Relaxed structures from a DFT study of Si on O's site in HfZrO4 (P-1)

They can include metastable forms and reference structures, such as a clean host or a free molecule. Learned potentials proposed many of the starting structures, and made any amorphous part.

A periodic cell (Hf12O47SiZr12), relaxed in r2SCAN:
72
Lattice="-6.0065 5.1987 -5.2178 -6.0416 -5.2094 -5.2139 -3.3502 0.0228 10.493" pbc="T T T"
O -10.968 -1.084 -8.238
O -8.467 -0.743 -6.992
Zr -10.239 0.266 -6.618
Hf -7.4 -2.387 -6.358
Hf -7.367 2.832 -6.311
O -9.096 1.803 -6.027
O -10.972 -1.28 -5.343
O -6.503 -3.803 -5.145
O -6.254 1.275 -5.106
O -11.383 1.3 -5.024
O -8.161 -1.673 -4.419
O -8.106 3.501 -4.395
Hf -9.827 -2.806 -4.119
Hf -4.857 -2.696 -4.147
Hf -9.822 2.449 -4.091
Zr -6.975 -0.169 -3.702
Zr -12.049 -0.211 -3.636
O -8.673 0.928 -3.386
O -10.44 -1.344 -2.707
O -5.403 -1.256 -2.691
O -5.788 1.552 -2.487
O -5.835 -3.748 -2.427
O -10.985 1.37 -2.421
O -7.657 -0.83 -1.751
O -2.511 -0.816 -1.752
O -7.465 4.335 -1.817
O -12.718 -0.899 -1.708
Zr -9.404 0.224 -1.48
Zr -4.25 0.238 -1.509
Zr -14.453 0.221 -1.356
Hf -6.488 -2.34 -1.022
Hf -6.525 2.772 -0.957
O -3.129 1.832 -0.865
O -8.15 -3.49 -0.749
O -8.211 1.746 -0.738
O -9.951 -1.294 -0.079
O -4.902 -1.247 -0.078
O -10.511 1.269 0.167
O -5.389 1.277 0.166
O -7.204 -1.755 0.9
O -7.226 3.458 0.898
O -12.07 -2.112 1.001
Hf -8.922 -2.883 1.159
Si -13.385 0.104 1.17
Hf -8.957 2.406 1.167
Zr -0.849 -0.142 1.457
Zr -10.95 -0.257 1.566
Zr -6.034 -0.207 1.585
O -7.782 0.855 1.834
O -2.608 0.91 1.809
O -7.757 -4.354 1.884
O -4.425 -1.34 2.549
O -9.477 -1.426 2.602
O -9.579 3.845 2.556
O -10.118 -3.872 2.746
O -10.056 1.355 2.776
O -4.888 1.361 2.765
O -6.683 -0.771 3.556
Zr -3.292 0.202 3.722
Zr -8.47 0.234 3.778
Hf -5.615 -2.388 4.217
Hf -5.51 2.781 4.203
O -7.426 -3.245 4.388
O -7.291 1.792 4.426
O -9.21 3.884 5.125
O -4.003 -1.302 5.158
O -9.197 -1.213 5.18
O -4.397 1.202 5.331
O -6.313 -1.861 6.192
Hf -7.947 2.356 6.32
Zr -5.129 -0.22 6.791
O -6.96 0.731 6.997

A periodic cell (Hf12O47SiZr12), relaxed in r2SCAN:
72
Lattice="-6.0065 5.1987 -5.2178 -6.0416 -5.2094 -5.2139 -3.3502 0.0228 10.493" pbc="T T T"
O -8.596 -0.902 -7.121
Zr -10.301 0.259 -6.773
Hf -7.436 -2.393 -6.368
Hf -7.356 2.745 -6.326
O -8.911 1.457 -5.81
O -10.949 -1.253 -5.323
O -6.438 -3.973 -5.184
O -11.391 1.293 -5.137
O -6.197 1.289 -5.062
O -8.122 -1.74 -4.426
O -8.131 3.422 -4.433
Hf -5.07 -2.766 -4.172
Hf -9.845 -2.817 -4.123
Hf -9.83 2.357 -4.123
Zr -12.051 -0.233 -3.682
Zr -6.989 -0.151 -3.706
O -8.658 0.923 -3.294
O -10.468 -1.362 -2.713
O -5.461 -1.297 -2.74
O -5.314 3.881 -2.733
O -5.975 -3.898 -2.575
O -10.996 1.331 -2.466
O -5.823 1.39 -2.48
O -12.77 -0.894 -1.772
O -7.686 -0.891 -1.773
O -7.665 4.28 -1.804
O -2.43 -0.707 -1.674
Zr -14.524 0.189 -1.468
Zr -9.368 0.217 -1.457
Zr -4.241 0.223 -1.51
Hf -6.5 -2.386 -1.086
Hf -6.456 2.824 -1.068
O -3.132 1.827 -0.853
O -8.188 -3.512 -0.787
O -8.159 1.722 -0.739
O -9.994 -1.325 -0.098
O -4.882 -1.307 -0.139
O -5.364 1.265 0.135
O -10.472 1.251 0.151
O -7.206 -1.754 0.809
O -12.357 -1.67 0.833
O -7.212 3.477 0.826
Hf -8.924 -2.852 1.104
Hf -8.884 2.362 1.154
Zr -0.959 -0.271 1.48
Zr -5.995 -0.244 1.524
Zr -11.042 -0.291 1.566
O -2.682 0.848 1.779
O -7.658 0.863 1.827
O -7.751 -4.314 1.853
Si -12.237 2.11 2.196
O -9.531 -1.4 2.546
O -4.428 -1.387 2.518
O -9.498 3.861 2.533
O -10.097 -3.853 2.729
O -9.808 1.288 2.833
O -4.935 1.347 2.763
O -6.713 -0.937 3.47
Zr -3.377 0.191 3.727
Zr -8.385 0.222 3.795
Hf -5.607 -2.458 4.159
Hf -5.548 2.826 4.158
O -7.361 -3.517 4.548
O -7.229 1.743 4.49
O -9.226 -1.234 5.117
O -4.097 -1.323 5.165
O -9.109 3.93 5.165
O -4.466 1.251 5.374
O -6.437 -1.855 6.115
Hf -8.023 2.419 6.369
Zr -5.115 -0.219 6.832
O -6.875 0.848 7.037

A periodic cell (Hf12O47SiZr12, charge +6), relaxed in r2SCAN:
72
Lattice="-6.0065 5.1987 -5.2178 -6.0416 -5.2094 -5.2139 -3.3502 0.0228 10.493" pbc="T T T"
O -10.006 1.168 -8.337
O -8.526 -0.891 -7.056
Zr -10.216 -0.045 -6.533
Hf -7.476 -2.449 -6.309
O -9.067 1.779 -6.147
Hf -7.086 2.831 -6.064
O -10.975 -1.377 -5.215
O -11.41 1.255 -5.225
O -6.235 1.274 -5.093
O -6.342 -3.947 -5.011
O -8.203 -1.735 -4.448
O -8.144 3.497 -4.448
Hf -9.873 -2.854 -4.051
Hf -9.912 2.408 -4.139
Zr -12.101 -0.246 -3.658
Zr -7.031 -0.234 -3.673
O -8.707 0.886 -3.497
O -5.476 -1.658 -2.701
O -10.482 -1.374 -2.667
O -5.315 3.92 -2.612
O -5.799 1.326 -2.466
O -10.998 1.368 -2.547
O -2.644 -1.264 -1.91
O -7.642 4.319 -1.753
O -12.746 -0.847 -1.719
O -7.661 -0.798 -1.75
Zr -14.465 0.188 -1.457
Zr -9.432 0.206 -1.518
Zr -4.31 0.186 -1.478
Hf -6.518 2.759 -1.02
Hf -6.596 -2.278 -0.9
O -3.086 1.619 -0.784
O -8.256 1.759 -0.782
O -8.179 -3.473 -0.729
O -10.004 -1.309 -0.062
O -4.939 -1.256 -0.049
O -10.563 1.217 0.083
O -5.429 1.25 0.171
O -12.344 -1.697 0.908
O -7.257 -1.688 0.922
O -7.26 3.442 0.855
Hf -8.966 2.438 1.074
Hf -8.954 -2.836 1.172
Zr -11.041 -0.321 1.506
Zr -0.995 -0.303 1.57
Zr -6.044 -0.164 1.606
O -7.814 -4.36 1.843
O -7.981 0.867 1.932
O -2.576 0.929 1.907
O -4.477 -1.355 2.531
O -9.597 -1.354 2.561
O -10.681 1.641 2.607
Si -12.254 2.374 2.685
O -9.517 3.859 2.672
O -10.133 -3.894 2.818
O -4.959 1.339 2.782
O -6.696 -0.819 3.667
Zr -8.355 0.205 3.818
Zr -3.365 0.227 3.776
Hf -5.522 -2.464 4.13
Hf -5.554 2.823 4.18
O -7.337 -3.382 4.385
O -7.303 1.803 4.523
O -9.277 -1.21 5.12
O -4.098 -1.279 5.204
O -9.032 3.974 5.311
O -4.475 1.291 5.4
Hf -8.254 -2.652 6.035
O -6.276 -2.024 6.352
Hf -7.958 2.387 6.442
Zr -5.062 -0.155 6.808
O -6.871 0.761 7.079

A periodic cell (Hf12O47SiZr12, charge +6), relaxed in r2SCAN:
72
Lattice="-6.0065 5.1987 -5.2178 -6.0416 -5.2094 -5.2139 -3.3502 0.0228 10.493" pbc="T T T"
O -8.545 -0.692 -7.146
Zr -10.329 0.114 -6.561
Hf -7.496 -2.281 -6.292
Hf -7.456 2.754 -6.314
O -9.114 1.754 -6.097
O -6.379 -3.788 -5.254
O -10.96 -1.273 -5.217
O -6.238 1.381 -5.07
O -11.372 1.284 -5.021
O -8.202 -1.616 -4.473
O -7.979 3.481 -4.459
Hf -4.903 -2.628 -4.168
Hf -9.83 -2.81 -4.088
Hf -9.791 2.432 -4.097
Hf -4.766 2.279 -3.973
Zr -6.987 -0.164 -3.652
Zr -12.034 -0.163 -3.608
O -8.664 0.939 -3.354
O -10.539 -1.372 -2.656
O -5.388 -1.335 -2.671
O -5.555 -3.905 -2.602
O -5.262 3.83 -2.641
O -10.977 1.328 -2.384
O -5.854 1.336 -2.422
O -7.706 -0.956 -1.816
O -2.469 -0.815 -1.793
O -7.586 4.292 -1.811
O -12.811 -0.915 -1.602
Zr -9.338 0.219 -1.454
Zr -4.24 0.213 -1.435
Hf -6.444 -2.363 -1.04
Hf -6.45 2.792 -0.998
O -3.118 1.832 -0.826
O -8.071 -3.573 -0.693
O -8.137 1.719 -0.692
O -4.871 -1.286 -0.065
Si -13.224 -0.55 -0.084
O -10.03 -1.329 -0.042
O -13.185 1.064 -0.04
O -10.428 1.255 0.211
O -5.357 1.281 0.19
O -7.234 -1.655 0.761
O -12.405 -1.472 0.936
O -7.25 3.604 0.875
Hf -8.89 -2.781 1.05
Hf -8.849 2.422 1.152
Zr -6.007 -0.236 1.57
Zr -0.892 -0.18 1.583
Zr -10.778 -0.189 1.669
O -2.522 0.961 1.862
O -7.674 0.943 1.951
O -7.73 -4.114 2.111
O -9.611 3.926 2.54
O -10.319 -3.693 2.607
O -4.404 -1.38 2.554
O -9.449 -1.33 2.595
O -4.853 1.294 2.751
O -9.994 1.385 2.809
Zr -8.98 -4.814 3.493
O -6.749 -0.986 3.525
Zr -3.278 0.169 3.749
Zr -8.345 0.301 3.839
Hf -5.401 2.646 4.124
Hf -5.474 -2.41 4.205
O -7.178 1.787 4.612
O -4.042 -1.315 5.156
O -9.179 -1.184 5.202
O -8.778 4.167 5.246
O -4.43 1.245 5.324
O -6.408 -1.874 6.072
Zr -5.277 -0.251 6.699
O -6.938 0.836 7.074

A periodic cell (Hf24O95SiZr24, charge +6), relaxed in r2SCAN:
144
Lattice="4.2063 -10.4216 -5.2528 -4.2767 -10.3946 5.2606 -6.9153 -0.0147 -10.4522" pbc="T T T"
Zr -3.619 -10.607 -14.136
O -2.175 -9.157 -13.144
O -4.281 -11.269 -12.28
O -4.325 -6.068 -12.261
Zr -0.945 -10.318 -11.864
Hf -3.171 -12.842 -11.54
Hf -3.149 -7.581 -11.541
O -4.874 -13.903 -11.282
O -4.823 -8.688 -11.266
O -6.761 -16.869 -10.571
O -6.715 -11.676 -10.555
O -1.603 -11.724 -10.541
O -6.688 -6.462 -10.546
O -6.338 -1.092 -10.52
O -2.071 -9.157 -10.388
O -3.92 -12.165 -9.673
O -3.884 -6.928 -9.693
Hf -5.815 -18.249 -9.43
Hf -5.613 -13.243 -9.395
Hf -5.58 -8.021 -9.367
Hf -0.501 -8.011 -9.416
Hf -5.663 -2.973 -9.248
Zr -2.736 -15.87 -8.954
Zr -7.928 -15.785 -8.925
Zr -7.809 -10.592 -8.935
Zr -2.724 -10.647 -8.921
Zr -7.844 -5.48 -8.906
Zr -2.66 -5.449 -8.936
O 0.596 -9.577 -8.758
O -4.468 -14.807 -8.705
O -4.462 -9.546 -8.644
O -4.379 -4.306 -8.617
O -6.332 -11.797 -7.951
O -1.132 -11.802 -7.953
O -1.099 -6.57 -7.985
O -6.351 -16.982 -7.945
O -6.233 -6.6 -7.916
O -6.183 -1.422 -7.918
O -1.655 -14.313 -7.752
O -6.717 -14.309 -7.744
O -6.782 -9.095 -7.657
O -1.634 -9.064 -7.75
O -6.74 -3.925 -7.697
O -3.46 -16.551 -7.076
O 1.73 -11.241 -7.085
O -3.446 -11.326 -7.038
O -8.62 -6.272 -7.014
O -3.409 -6.107 -7.047
O -8.599 -11.328 -6.886
Zr -5.12 -15.445 -6.758
Zr -0.05 -10.191 -6.769
Zr -5.118 -10.198 -6.733
Zr -5.107 -5.012 -6.714
Hf -7.252 -12.986 -6.36
Hf -2.294 -18.041 -6.326
Hf -2.225 -12.816 -6.329
Hf -7.269 -7.609 -6.291
Hf -2.22 -7.602 -6.331
O -4.014 -19.13 -6.122
O -3.957 -13.914 -6.054
O 1.111 -8.638 -6.079
O -3.948 -8.674 -6.032
O -3.969 -3.46 -6.046
O -9.046 -13.841 -5.895
O -0.726 -16.895 -5.373
O -0.647 -11.689 -5.351
Si -9.033 -10.988 -5.368
O -0.668 -6.463 -5.351
O -5.84 -16.903 -5.343
O -5.829 -11.744 -5.32
O -8.965 -9.383 -5.293
O -5.835 -6.514 -5.329
O -6.292 -14.346 -5.124
O -1.133 -14.33 -5.127
O -6.218 -9.163 -5.067
O -1.158 -9.127 -5.117
O -6.274 -3.953 -5.104
O -1.154 -3.893 -5.143
O -3.042 -17.372 -4.452
O -2.986 -12.144 -4.452
O 2.262 -12.14 -4.499
O 2.093 -6.88 -4.469
O -3.054 -1.729 -4.498
O -8.209 -11.894 -4.351
O -8.184 -7.085 -4.436
O -2.98 -6.92 -4.444
Hf -4.651 -13.265 -4.169
Hf 0.416 -13.211 -4.146
Hf -4.635 -8.006 -4.127
Hf 0.389 -7.994 -4.147
Hf -4.732 -2.853 -4.117
Zr -1.85 -15.815 -3.738
Zr -1.786 -10.634 -3.724
Zr -1.789 -5.411 -3.723
Zr -6.568 -10.637 -3.603
O -3.562 -14.74 -3.428
O 1.611 -14.71 -3.43
O -3.532 -9.537 -3.398
O 1.66 -9.459 -3.431
O -3.522 -4.315 -3.43
O -0.987 -19.325 -2.659
O -0.269 -16.921 -2.743
O -5.236 -11.798 -2.707
O -0.166 -11.74 -2.748
O -5.352 -6.581 -2.724
O -0.196 -6.515 -2.727
O -5.878 -14.243 -2.506
O -0.723 -14.219 -2.524
O -5.818 -9.081 -2.477
O -0.681 -9.03 -2.501
O -0.694 -3.804 -2.521
O -7.653 -11.212 -1.903
O -2.585 -16.406 -1.819
O -2.485 -11.288 -1.805
O -2.535 -6.095 -1.827
Zr 0.829 -15.375 -1.563
Zr -4.308 -15.355 -1.498
Zr 0.863 -10.17 -1.517
Zr -4.267 -5.008 -1.541
Zr 0.891 -4.936 -1.513
Zr -4.161 -10.178 -1.449
Hf -1.525 -17.909 -1.1
Hf -6.517 -12.829 -1.069
Hf -1.345 -12.786 -1.081
Hf -1.316 -7.547 -1.1
Hf -1.443 -2.432 -1.136
O -3.073 -13.853 -0.755
O -3.071 -3.442 -0.831
O -2.987 -8.699 -0.725
O -4.979 -11.673 -0.115
O -0.376 -19.429 -0.043
O -0.288 -14.309 0.106
O -5.372 -9.111 0.083
O -0.241 -9.107 0.144
O -0.238 -3.869 0.118
O -2.139 -6.861 0.748
O -2.174 -11.996 0.835
Hf -3.855 -7.896 1.031
Hf -3.846 -13.17 1.069
Zr -6.204 -10.6 1.415
O -2.638 -14.603 1.879
O -2.628 -9.303 2.033
O -4.519 -11.668 2.491
Zr -3.828 -10.027 3.437

A periodic cell (Hf12O47SiZr12, charge +6), relaxed in HSE06:
72
Lattice="-6.0065 5.1987 -5.2178 -6.0416 -5.2094 -5.2139 -3.3502 0.0228 10.493" pbc="T T T"
O -8.538 -0.905 -7.076
Zr -10.294 0.185 -6.724
Hf -7.398 2.838 -6.322
Hf -7.408 -2.358 -6.198
O -9.053 1.677 -6.061
O -10.958 -1.242 -5.323
O -6.323 -3.9 -5.116
O -11.37 1.281 -5.125
O -6.198 1.351 -5.093
O -8.138 3.559 -4.515
O -8.136 -1.66 -4.394
Hf -9.8 2.421 -4.183
Hf -9.858 -2.777 -4.113
Hf -4.969 -2.8 -4.044
Zr -12.02 -0.096 -3.692
Zr -6.918 -0.129 -3.674
O -8.598 0.959 -3.363
O -10.552 -1.286 -2.653
O -5.363 -1.316 -2.697
O -5.351 3.907 -2.709
O -10.918 1.404 -2.568
O -5.826 -3.846 -2.492
O -5.801 1.399 -2.47
O -2.632 -1 -2.072
O -7.632 -0.818 -1.756
O -7.696 4.294 -1.782
Zr -9.319 0.209 -1.531
Zr -4.252 0.245 -1.525
O -12.685 -0.48 -1.442
Hf -11.481 -2.363 -1.03
Hf -6.447 -2.336 -1.041
Hf -6.486 2.82 -1.045
O -3.035 1.697 -0.762
O -8.132 -3.467 -0.739
O -8.366 1.817 -0.67
O -4.874 -1.212 -0.112
O -9.908 -1.277 0.031
Si -12.475 0.373 0.038
O -10.908 1.021 0.026
O -5.399 1.316 0.135
O -12.36 -1.226 0.751
O -7.11 -1.729 0.906
O -7.17 3.51 0.962
Hf -8.821 -2.772 1.101
Hf -8.823 2.487 1.206
Zr -0.963 -0.223 1.55
Zr -5.998 -0.129 1.534
O -12.871 0.957 1.635
O -7.783 -4.333 1.901
Zr -10.774 -0.266 1.857
O -7.761 0.867 1.901
O -2.596 0.963 1.882
O -4.415 -1.282 2.504
O -9.556 3.957 2.581
O -10.163 -3.796 2.736
O -9.402 -1.389 2.715
O -4.911 1.409 2.744
O -10.01 1.402 2.774
O -6.672 -0.797 3.644
Zr -8.72 -4.964 3.659
Zr -3.311 0.301 3.698
Zr -8.332 0.322 3.873
Hf -5.466 -2.329 3.952
O -7.232 1.957 4.47
O -7.251 -3.437 4.613
O -9.102 -1.211 5.249
O -9.142 4.03 5.163
O -4.334 -1.373 5.331
O -4.438 1.345 5.324
Hf -8.073 2.516 6.358
Zr -5.11 0.01 6.817
O -6.866 0.96 6.975

A periodic cell (Hf12O47SiZr12, charge +5, net moment 1 μB), relaxed in HSE06:
72
Lattice="-6.0065 5.1987 -5.2178 -6.0416 -5.2094 -5.2139 -3.3502 0.0228 10.493" pbc="T T T"
O -8.534 -0.894 -7.065
Zr -10.292 0.2 -6.723
Hf -7.397 2.844 -6.302
Hf -7.397 -2.374 -6.201
O -9.062 1.704 -6.062
O -10.955 -1.23 -5.319
O -6.296 -3.872 -5.117
O -11.371 1.29 -5.107
O -6.204 1.355 -5.087
O -8.109 3.54 -4.464
O -8.137 -1.655 -4.391
Hf -9.805 2.438 -4.154
Hf -9.851 -2.779 -4.104
Hf -4.855 -2.722 -4.07
Zr -12.014 -0.089 -3.673
Zr -6.923 -0.134 -3.673
O -8.622 0.946 -3.365
O -10.542 -1.288 -2.65
O -5.354 -1.28 -2.694
O -5.333 3.919 -2.711
O -5.776 -3.81 -2.496
O -10.936 1.421 -2.529
O -5.821 1.418 -2.468
O -2.588 -0.909 -1.948
O -7.642 -0.824 -1.761
O -7.661 4.321 -1.773
O -12.69 -0.53 -1.463
Zr -9.33 0.214 -1.524
Zr -4.256 0.267 -1.511
Hf -11.481 -2.384 -1.034
Hf -6.451 -2.339 -1.048
Hf -6.477 2.833 -1.044
O -3.048 1.729 -0.752
O -8.145 -3.47 -0.747
O -8.342 1.805 -0.674
O -4.881 -1.214 -0.103
O -9.917 -1.29 0.024
Si -12.494 0.331 0.014
O -10.922 1.001 0.027
O -5.398 1.319 0.139
O -12.358 -1.265 0.74
O -7.137 -1.733 0.889
O -7.153 3.503 0.974
Hf -8.852 -2.797 1.099
Hf -8.808 2.49 1.199
Zr -6.008 -0.152 1.534
Zr -0.933 -0.184 1.544
O -12.878 0.902 1.61
O -7.789 -4.343 1.89
Zr -10.79 -0.264 1.855
O -7.766 0.869 1.893
O -2.591 0.955 1.872
O -4.425 -1.284 2.515
O -9.589 3.933 2.553
O -10.185 -3.804 2.726
O -9.411 -1.394 2.704
O -4.906 1.401 2.745
O -10.013 1.394 2.781
Zr -8.759 -4.949 3.639
O -6.687 -0.794 3.574
Zr -3.318 0.269 3.711
Zr -8.343 0.32 3.868
Hf -5.505 -2.307 4.032
O -7.235 1.933 4.475
O -7.276 -3.507 4.559
O -4.179 -1.326 5.237
O -9.118 -1.193 5.234
O -9.139 4.041 5.153
O -4.46 1.318 5.335
Hf -8.071 2.513 6.366
Zr -5.188 -0.105 6.766
O -6.871 0.989 7.011

A periodic cell (Hf12O47SiZr12, charge +4), relaxed in HSE06:
72
Lattice="-6.0065 5.1987 -5.2178 -6.0416 -5.2094 -5.2139 -3.3502 0.0228 10.493" pbc="T T T"
O -8.566 -0.826 -7.097
Zr -10.357 0.047 -6.701
O -9.102 1.913 -6.512
Hf -7.461 -2.408 -6.344
Hf -7.185 2.978 -6.177
O -10.966 -1.313 -5.301
O -6.386 -3.939 -5.152
O -6.277 1.285 -5.168
O -11.28 1.247 -5.131
O -8.121 -1.757 -4.438
O -8.097 3.426 -4.401
Hf -4.999 -2.751 -4.221
Hf -9.848 -2.837 -4.12
Hf -9.879 2.45 -4.083
Zr -12.049 -0.239 -3.671
Zr -6.99 -0.186 -3.701
O -8.703 0.865 -3.503
O -10.489 -1.367 -2.721
O -5.398 -1.352 -2.719
O -5.31 3.846 -2.684
O -5.741 -3.906 -2.573
O -5.821 1.333 -2.52
O -10.958 1.361 -2.485
O -7.674 -0.881 -1.811
O -7.656 4.298 -1.79
O -12.746 -0.851 -1.743
O -2.392 -0.72 -1.677
Zr -14.447 0.244 -1.47
Zr -9.38 0.175 -1.535
Zr -4.241 0.183 -1.515
Hf -6.466 -2.383 -1.077
Hf -6.485 2.759 -1.075
O -3.154 1.799 -0.871
O -8.132 -3.539 -0.767
O -8.231 1.73 -0.801
O -9.994 -1.353 -0.138
O -4.886 -1.281 -0.098
O -10.527 1.181 0.113
O -5.409 1.234 0.137
O -7.189 -1.721 0.814
O -7.224 3.474 0.822
O -12.343 -1.78 0.857
Hf -8.882 -2.849 1.089
Hf -8.919 2.424 1.065
Zr -11.046 -0.433 1.444
Zr -6.056 -0.196 1.549
Zr -0.941 -0.218 1.572
O -2.638 0.864 1.831
O -7.696 -4.279 1.901
O -7.87 0.848 1.883
Si -12.038 1.815 2.362
O -4.499 -1.355 2.532
O -9.569 -1.344 2.529
O -10.375 1.535 2.631
O -9.473 3.892 2.604
O -10.055 -3.839 2.735
O -4.949 1.318 2.746
O -6.764 -0.892 3.598
Zr -3.364 0.209 3.736
Zr -8.417 0.195 3.766
Hf -5.574 2.777 4.124
Hf -5.559 -2.485 4.157
O -7.324 1.759 4.447
O -7.303 -3.459 4.623
O -9.193 -1.25 5.152
O -4.145 -1.307 5.197
O -9.046 4.015 5.26
O -4.438 1.252 5.359
Hf -8.025 2.351 6.376
O -6.247 -2.068 6.588
Zr -5.069 -0.132 6.872
O -6.88 0.761 7.003

A periodic cell (Hf12O47SiZr12, charge +3, net moment 1 μB), relaxed in HSE06:
72
Lattice="-6.0065 5.1987 -5.2178 -6.0416 -5.2094 -5.2139 -3.3502 0.0228 10.493" pbc="T T T"
O -8.501 -0.8 -7.058
Zr -10.225 0.221 -6.569
Hf -7.406 -2.407 -6.317
Hf -7.344 2.833 -6.298
O -9.054 1.759 -6.045
O -10.963 -1.274 -5.33
O -6.402 -3.895 -5.138
O -6.274 1.229 -5.108
O -11.361 1.285 -5.04
O -8.165 -1.703 -4.437
O -8.035 3.476 -4.41
Hf -9.875 -2.799 -4.122
Hf -9.812 2.425 -4.083
Zr -6.995 -0.248 -3.671
Zr -12.06 -0.193 -3.637
O -8.657 0.898 -3.374
O -5.06 4.04 -2.934
O -10.489 -1.336 -2.689
O -5.385 -1.313 -2.718
O -5.629 -3.843 -2.51
O -5.82 1.43 -2.471
O -10.954 1.362 -2.44
O -7.68 -0.882 -1.771
O -2.493 -0.835 -1.759
O -7.524 4.353 -1.799
O -12.772 -0.82 -1.712
Zr -9.392 0.216 -1.484
Zr -4.239 0.203 -1.491
Hf -6.45 -2.375 -1.061
Hf -6.536 2.763 -0.974
O -8.164 -3.492 -0.785
O -3.11 1.775 -0.829
O -8.225 1.742 -0.737
O -4.881 -1.267 -0.09
O -10.062 -1.289 -0.037
O -5.389 1.261 0.149
O -10.509 1.264 0.18
O -7.196 -1.733 0.833
O -12.465 -1.581 0.852
O -7.19 3.449 0.896
Hf -8.914 -2.833 1.096
Si -13.584 -0.354 1.086
Hf -8.928 2.424 1.164
Zr -1.007 -0.145 1.528
Zr -10.894 -0.18 1.638
Zr -6.031 -0.216 1.561
O -7.778 -4.347 1.821
O -2.641 0.911 1.831
O -7.775 0.853 1.854
O -4.416 -1.326 2.538
O -9.508 -1.358 2.572
O -9.565 3.872 2.588
O -10.107 -3.829 2.725
O -10.048 1.358 2.784
O -4.918 1.37 2.754
O -6.685 -0.8 3.514
Zr -8.502 -4.897 3.715
Zr -8.414 0.21 3.768
Zr -3.358 0.231 3.754
Hf -5.551 2.819 4.122
Hf -5.574 -2.387 4.188
O -7.396 -3.283 4.347
O -7.271 1.742 4.495
O -9.159 -1.262 5.187
O -3.999 -1.249 5.175
O -8.987 3.959 5.21
O -4.484 1.29 5.349
O -6.281 -1.865 6.178
Hf -8.122 -2.716 6.277
Hf -8.098 2.194 6.361
Zr -5.118 -0.222 6.798
O -6.869 0.815 7.052

A periodic cell (Hf12O47SiZr12, charge +2), relaxed in HSE06:
72
Lattice="-6.0065 5.1987 -5.2178 -6.0416 -5.2094 -5.2139 -3.3502 0.0228 10.493" pbc="T T T"
O -8.465 -0.814 -7.01
Zr -10.198 0.204 -6.565
Hf -7.392 -2.425 -6.326
Hf -7.389 2.838 -6.331
O -9.078 1.739 -6.011
O -10.963 -1.29 -5.321
O -6.451 -3.873 -5.143
O -6.269 1.207 -5.108
O -11.382 1.274 -5.036
O -8.161 -1.706 -4.422
O -8.108 3.489 -4.415
Hf -9.853 -2.817 -4.117
Hf -9.827 2.417 -4.08
Zr -6.988 -0.245 -3.681
Zr -12.07 -0.2 -3.625
O -8.66 0.892 -3.366
O -5.045 4.059 -2.963
O -10.481 -1.343 -2.679
O -5.387 -1.307 -2.727
O -5.619 -3.849 -2.517
O -5.822 1.463 -2.486
O -10.957 1.351 -2.426
O -7.67 -0.882 -1.762
O -2.536 -0.836 -1.796
O -7.507 4.336 -1.828
O -12.774 -0.853 -1.712
Zr -9.383 0.213 -1.477
Zr -4.254 0.226 -1.515
Zr -14.51 0.24 -1.406
Hf -6.44 -2.386 -1.065
Hf -6.531 2.77 -0.975
O -8.147 -3.512 -0.768
O -3.116 1.774 -0.827
O -8.22 1.738 -0.735
O -4.894 -1.266 -0.103
O -10.034 -1.292 -0.029
O -5.392 1.256 0.149
O -10.509 1.265 0.187
O -7.189 -1.745 0.843
O -12.456 -1.512 0.839
O -7.205 3.459 0.886
Hf -8.895 -2.864 1.127
Si -13.464 -0.181 1.209
Hf -8.938 2.429 1.16
Zr -0.942 -0.181 1.467
Zr -6.036 -0.218 1.556
Zr -10.872 -0.188 1.659
O -2.608 0.901 1.827
O -7.773 -4.362 1.866
O -7.778 0.857 1.856
O -4.434 -1.33 2.532
O -9.595 3.873 2.545
O -9.481 -1.38 2.59
O -10.107 -3.85 2.739
O -10.037 1.354 2.792
O -4.901 1.366 2.755
O -6.687 -0.79 3.515
Zr -3.323 0.222 3.726
Zr -8.412 0.218 3.784
Hf -5.524 2.824 4.136
Hf -5.583 -2.384 4.187
O -7.401 -3.281 4.344
O -7.258 1.757 4.493
O -3.997 -1.248 5.15
O -9.196 3.856 5.117
O -9.157 -1.267 5.184
O -4.469 1.296 5.352
O -6.292 -1.831 6.154
Hf -8.124 -2.726 6.268
Hf -8.113 2.271 6.32
Zr -5.129 -0.2 6.784
O -6.873 0.877 7.043
